Relaxed crystal structures

Fe3NiH (Pm-3m), relaxed in r2SCAN:
{"group": "Pm-3m", "cell": {"a": 3.635}, "sites": [["Fe", "3c", 0, 0.5, 0.5], ["Ni", "1a", 0, 0, 0], ["H", "1b", 0.5, 0.5, 0.5]]}

Zr3NiH (Cmcm), relaxed in r2SCAN:
{"group": "Cmcm", "cell": {"a": 3.282, "b": 10.796, "c": 9.148}, "sites": [["Zr", "4c", 0, 0.0869, 0.25], ["Zr", "8f", 0, 0.3652, 0.0543], ["Ni", "4c", 0, 0.776, 0.25], ["H", "4a", 0, 0, 0]]}

GdNiGa3 (I4mm), relaxed in r2SCAN:
{"group": "I4mm", "cell": {"a": 4.153, "c": 10.153}, "sites": [["Gd", "2a", 0, 0, 0], ["Ni", "2a", 0, 0, 0.3604], ["Ga", "2a", 0, 0, 0.5862], ["Ga", "4b", 0, 0.5, 0.2512]]}

NiCoO3 (R-3), relaxed in r2SCAN:
{"group": "R-3", "cell": {"a": 4.803, "c": 13.109}, "sites": [["Ni", "6c", 0, 0, 0.1475], ["Co", "6c", 0, 0, 0.3449], ["O", "18f", 0.0107, 0.3093, 0.2531]]}
